Relaxed point defects in Ba2Sn3O8 (C2/m)

Each is one defect in a periodic cell, named by the atoms that it adds and removes. Nearby atoms may have rearranged, and its site needn't be the most stable one. Unless it was free, the lattice is the bulk crystal's, which may come from another functional.

One O vacancy (Ba10O39Sn15, charge +2), loosely relaxed in r2SCAN:
64
Lattice="-8.1958 -3.2451 5.1312 2.5501 -3.2451 10.2939 -6.3139 9.7352 -0.0105" pbc="T T T"
O -1.446 1.385 0.398
O -5.924 3.281 2.069
Sn -1.035 1.711 2.308
Sn -7.246 4.967 2.618
O -5.858 6.545 2.584
Sn -7.18 8.101 2.576
O -2.3 3.238 2.663
O -8.542 6.592 2.791
O -2.208 0.19 3.124
Ba -4.358 3.27 4.28
Ba -10.683 6.38 4.257
O -6.825 -1.853 4.537
O -6.788 1.829 4.532
O -0.436 -1.128 4.575
O -6.811 4.65 4.585
Sn -8.181 3.206 5.143
Sn -2.084 -0.148 5.17
O -3.167 1.446 5.665
O -9.594 4.572 5.733
O -3.262 5.099 5.696
O -3.424 -1.477 5.763
O -9.495 1.728 5.762
Ba -12.058 3.197 6.032
Ba -5.74 6.55 5.969
Ba -5.852 -0.011 6.053
O -7.837 -3.14 7.196
O -1.535 -0.043 7.168
O -7.766 3.192 7.218
O -7.8 6.499 7.571
Sn -2.824 1.688 7.701
O -4.172 3.224 7.731
Sn -2.816 4.786 7.66
Sn -9.102 4.893 7.687
O -4.171 -3.309 7.816
Sn -2.867 -1.727 7.77
Sn -9.119 1.556 7.762
O -7.817 -0.163 7.858
O -4.166 0.01 8.199
O -10.442 3.207 8.206
O -4.154 6.464 8.158
Ba 0.092 0.062 9.322
Ba -6.107 -3.22 9.408
Ba -6.16 3.288 9.393
O -2.401 -1.391 9.719
O -2.383 1.424 9.677
O -8.65 1.822 9.725
O -8.658 4.634 9.665
Sn -3.762 6.45 10.203
Sn -3.774 0.049 10.298
Sn -10.054 3.246 10.276
O -11.431 4.67 10.838
O -5.17 -1.356 10.863
O -5.171 1.46 10.93
O -5.144 5.111 10.921
Ba -1.368 -3.27 11.136
Ba -7.59 -0.029 11.13
O -9.675 3.24 12.345
O -9.648 -0.025 12.687
Sn -4.7 -4.796 12.838
O -3.351 -3.236 12.761
Sn -4.695 -1.672 12.846
O -6.052 -3.229 12.893
O -6.052 0.018 13.359
O -10.598 1.772 14.803

One O vacancy (Ba10O39Sn15), loosely relaxed in r2SCAN:
64
Lattice="-8.1958 -3.2451 5.1312 2.5501 -3.2451 10.2939 -6.3139 9.7352 -0.0105" pbc="T T T"
O -1.34 1.416 0.757
O -5.917 3.23 2.045
Sn -7.244 4.894 2.545
O -5.9 6.458 2.497
Sn -7.264 8.018 2.549
O -2.32 3.363 2.637
O -8.586 6.416 2.636
O -2.51 -0.404 3.105
Ba -10.62 6.529 4.222
Ba -4.333 3.286 4.258
O -6.811 1.847 4.523
O -6.804 4.644 4.54
O -6.818 -1.825 4.565
O -0.424 -1.291 4.564
Sn -1.974 -0.049 5.058
Sn -8.2 3.257 5.112
Sn -8.186 -3.245 5.18
O -3.242 1.431 5.682
O -9.572 1.861 5.71
O -9.577 4.673 5.711
O -3.281 5.12 5.728
O -3.301 -1.415 5.773
Ba -5.789 0.017 6.019
Ba -12.075 3.267 6.002
Ba -5.745 6.519 5.981
O -7.742 -3.398 7.208
O -1.466 0.034 7.157
O -7.787 3.272 7.196
O -7.754 6.513 7.601
Sn -2.797 -1.675 7.725
O -7.745 0.084 7.723
Sn -9.133 1.619 7.71
Sn -2.786 1.691 7.688
Sn -2.824 4.817 7.703
Sn -9.106 4.951 7.693
O -4.141 -3.238 7.826
O -4.151 3.234 7.783
Sn -9.136 -1.493 7.888
O -4.133 0.011 8.191
O -10.461 3.291 8.2
O -4.173 6.514 8.234
Ba -6.153 -3.272 9.363
Ba -6.185 3.247 9.394
Ba 0.134 -0.035 9.486
O -2.355 -1.389 9.697
O -2.351 1.414 9.678
O -8.693 1.859 9.718
O -8.668 4.664 9.679
Sn -3.755 0.007 10.265
Sn -10.07 3.275 10.279
O -5.165 -1.406 10.84
O -5.166 1.38 10.847
O -5.159 5.075 10.846
O -11.469 4.67 10.863
Ba -7.624 -0.05 11.07
Ba -1.308 -3.253 11.17
O -9.696 3.27 12.352
O -3.377 -3.245 12.739
O -9.647 0.017 12.677
Sn -4.716 -1.69 12.834
Sn -4.724 -4.801 12.872
O -6.077 -3.237 12.952
O -6.056 -0.011 13.316
O -10.558 1.847 14.802

One O vacancy (Ba10O39Sn15, charge +1, atomic moments summing to 0.6 μB), relaxed in r2SCAN:
64
Lattice="-8.1958 -3.2451 5.1312 2.5501 -3.2451 10.2939 -6.3139 9.7352 -0.0105" pbc="T T T"
O -1.389 1.411 0.565
O -5.934 3.256 2.054
Sn -0.994 1.676 2.528
O -5.885 6.494 2.524
Sn -7.267 4.935 2.577
Sn -7.218 8.056 2.559
O -2.302 3.261 2.668
O -8.578 6.526 2.711
O -2.293 -0.001 3.077
Ba -4.358 3.275 4.265
Ba -10.66 6.451 4.256
O -6.812 -1.835 4.544
O -6.806 1.835 4.526
O -0.431 -1.238 4.557
O -6.822 4.649 4.556
Sn -1.982 -0.055 5.142
Sn -8.197 3.225 5.13
O -3.323 -1.426 5.738
O -3.226 1.445 5.697
O -9.543 1.788 5.74
O -9.59 4.616 5.722
O -3.273 5.099 5.719
Ba -5.806 0.006 6.025
Ba -12.06 3.23 6.01
Ba -5.747 6.52 5.98
O -7.798 -3.235 7.218
O -1.494 0.005 7.186
O -7.78 3.221 7.209
O -7.784 6.498 7.589
Sn -2.832 -1.697 7.726
Sn -9.127 1.563 7.733
Sn -2.818 1.696 7.711
Sn -2.819 4.808 7.694
Sn -9.11 4.911 7.689
O -4.158 -3.271 7.788
O -7.782 -0.058 7.773
O -4.167 3.242 7.779
O -4.159 0.009 8.192
O -10.455 3.23 8.203
O -4.162 6.493 8.197
Ba -6.109 -3.263 9.38
Ba 0.107 0.007 9.405
Ba -6.188 3.261 9.408
O -2.392 -1.396 9.696
O -2.381 1.417 9.689
O -8.676 1.828 9.718
O -8.675 4.645 9.671
Sn -3.776 0.022 10.278
Sn -10.066 3.248 10.277
O -11.452 4.66 10.849
O -5.175 -1.388 10.85
O -5.182 1.414 10.888
O -5.142 5.094 10.886
Ba -1.338 -3.251 11.137
Ba -7.621 -0.036 11.107
O -9.683 3.253 12.349
O -3.362 -3.236 12.742
O -9.654 -0.002 12.701
Sn -4.707 -4.799 12.849
Sn -4.711 -1.68 12.839
O -6.065 -3.238 12.92
O -6.062 0 13.34
O -10.58 1.82 14.817
Sn -11.955 3.24 15.397

One O vacancy (Ba10O39Sn15, charge +2), relaxed in HSE06:
64
Lattice="-8.1958 -3.2451 5.1312 2.5501 -3.2451 10.2939 -6.3139 9.7352 -0.0105" pbc="T T T"
O -1.444 1.384 0.396
O -5.934 3.281 2.067
Sn -1.045 1.712 2.296
Sn -7.242 4.969 2.618
O -5.866 6.548 2.559
Sn -7.18 8.1 2.571
O -2.294 3.242 2.669
O -8.533 6.592 2.802
O -2.196 0.204 3.139
Ba -4.353 3.261 4.271
Ba -10.682 6.383 4.252
O -6.83 -1.857 4.531
O -6.79 1.83 4.528
O -0.454 -1.13 4.569
O -6.81 4.648 4.579
Sn -8.177 3.207 5.146
Sn -2.098 -0.158 5.177
O -3.155 1.443 5.672
O -9.589 4.572 5.739
O -3.257 5.094 5.703
O -3.429 -1.479 5.766
O -9.491 1.733 5.761
Ba -5.855 -0.019 6.049
Ba -12.059 3.201 6.03
Ba -5.744 6.539 5.979
O -7.853 -3.139 7.195
O -1.541 -0.049 7.165
O -7.777 3.193 7.221
O -7.813 6.498 7.555
Sn -2.819 1.684 7.704
Sn -2.81 4.784 7.664
Sn -9.104 4.893 7.69
O -4.162 -3.306 7.833
Sn -2.868 -1.725 7.768
O -7.832 -0.164 7.837
Sn -9.127 1.559 7.756
O -4.155 3.222 7.754
O -4.158 0.011 8.199
O -10.436 3.207 8.209
O -4.142 6.46 8.16
Ba 0.091 0.057 9.317
Ba -6.09 -3.236 9.413
Ba -6.159 3.287 9.386
O -2.412 -1.394 9.713
O -2.383 1.417 9.675
O -8.656 1.822 9.715
O -8.663 4.63 9.663
Sn -3.765 6.45 10.202
Sn -3.774 0.047 10.298
Sn -10.055 3.241 10.277
O -11.429 4.66 10.846
O -5.175 -1.348 10.868
O -5.156 1.468 10.933
O -5.144 5.114 10.924
Ba -1.371 -3.26 11.131
Ba -7.571 0.029 11.166
O -9.68 3.237 12.344
O -3.363 -3.236 12.737
O -9.652 -0.027 12.677
Sn -4.697 -4.799 12.838
Sn -4.696 -1.671 12.846
O -6.04 -3.232 12.911
O -6.036 0.021 13.367
O -10.599 1.779 14.801

One O vacancy (Ba10O39Sn15, charge +1, atomic moments summing to 0.6 μB), relaxed in HSE06:
64
Lattice="-8.1958 -3.2451 5.1312 2.5501 -3.2451 10.2939 -6.3139 9.7352 -0.0105" pbc="T T T"
O -1.389 1.407 0.56
O -5.941 3.255 2.053
Sn -0.993 1.683 2.513
O -5.896 6.5 2.503
Sn -7.258 4.936 2.579
Sn -7.221 8.062 2.558
O -2.294 3.264 2.679
O -8.567 6.524 2.724
O -2.283 0.01 3.084
Ba -4.347 3.27 4.261
Ba -10.659 6.446 4.252
O -6.814 -1.842 4.539
O -6.808 1.837 4.524
O -0.445 -1.235 4.556
O -6.818 4.644 4.552
Sn -2.001 -0.073 5.146
Sn -8.194 3.227 5.131
O -3.331 -1.436 5.75
O -3.22 1.437 5.699
O -9.543 1.797 5.74
O -9.586 4.616 5.726
O -3.271 5.099 5.726
Ba -5.812 0.001 6.028
Ba -12.065 3.228 6.012
Ba -5.75 6.518 5.987
O -7.81 -3.233 7.213
O -1.503 -0.002 7.179
O -7.791 3.225 7.208
O -7.795 6.498 7.575
Sn -2.835 -1.698 7.734
O -7.795 -0.049 7.741
Sn -9.131 1.568 7.731
Sn -2.812 1.691 7.709
Sn -2.816 4.806 7.694
Sn -9.112 4.911 7.691
O -4.151 -3.271 7.813
O -4.15 3.238 7.799
O -4.148 0.009 8.194
O -10.45 3.232 8.205
O -4.151 6.49 8.198
Ba -6.113 -3.256 9.387
Ba 0.11 0.011 9.396
Ba -6.182 3.267 9.397
O -2.396 -1.397 9.696
O -2.379 1.411 9.684
O -8.677 1.834 9.711
O -8.678 4.642 9.669
Sn -3.775 0.022 10.28
Sn -10.067 3.245 10.277
Sn -3.76 6.481 10.263
O -5.176 -1.38 10.858
O -5.172 1.42 10.893
O -11.45 4.655 10.854
O -5.143 5.098 10.889
Ba -1.346 -3.254 11.139
Ba -7.612 -0.015 11.12
O -9.688 3.25 12.347
O -3.373 -3.239 12.725
O -9.659 -0.004 12.689
Sn -4.706 -4.803 12.85
Sn -4.71 -1.68 12.841
O -6.051 -3.24 12.94
O -6.049 0.005 13.343
O -10.579 1.822 14.812

One O vacancy (Ba10O39Sn15), loosely relaxed in HSE06:
64
Lattice="-8.1958 -3.2451 5.1312 2.5501 -3.2451 10.2939 -6.3139 9.7352 -0.0105" pbc="T T T"
O -1.335 1.411 0.747
O -5.93 3.23 2.042
Sn -7.24 4.9 2.546
O -5.907 6.461 2.481
Sn -7.267 8.02 2.549
O -2.311 3.37 2.652
O -8.578 6.414 2.651
O -2.514 -0.424 3.115
Ba -10.619 6.521 4.212
Ba -4.33 3.287 4.252
O -6.817 1.848 4.52
O -6.802 4.642 4.536
O -6.82 -1.829 4.562
O -0.431 -1.28 4.563
Sn -2.002 -0.081 5.063
Sn -8.197 3.26 5.115
Sn -8.179 -3.253 5.181
O -3.231 1.425 5.675
O -9.57 1.871 5.713
O -9.569 4.676 5.716
O -3.279 5.12 5.733
O -3.319 -1.433 5.785
Ba -5.791 0.02 6.017
Ba -12.076 3.274 6.003
Ba -5.749 6.52 5.989
O -1.476 0.029 7.148
O -7.739 -3.415 7.202
O -7.797 3.274 7.198
O -7.767 6.512 7.584
Sn -2.798 -1.675 7.728
O -7.762 0.09 7.699
Sn -9.137 1.628 7.71
Sn -2.779 1.686 7.682
Sn -2.819 4.817 7.702
Sn -9.107 4.949 7.695
O -4.128 -3.239 7.849
O -4.134 3.232 7.794
Sn -9.138 -1.481 7.863
O -4.122 0.014 8.189
O -10.455 3.294 8.205
O -4.162 6.51 8.237
Ba -6.143 -3.275 9.361
Ba -6.177 3.254 9.387
Ba 0.131 -0.026 9.486
O -2.357 -1.387 9.695
O -2.354 1.415 9.671
O -8.696 1.864 9.714
O -8.671 4.661 9.678
Sn -3.754 0.009 10.262
Sn -10.072 3.276 10.282
O -5.166 -1.398 10.847
O -5.157 5.076 10.847
O -5.153 1.388 10.85
O -11.468 4.666 10.869
Ba -7.609 -0.005 11.099
Ba -1.308 -3.26 11.183
O -9.701 3.27 12.35
O -3.392 -3.248 12.726
O -9.654 0.016 12.655
Sn -4.721 -1.692 12.836
Sn -4.728 -4.806 12.875
O -6.07 -3.241 12.976
O -6.042 -0.007 13.322
O -10.556 1.842 14.794
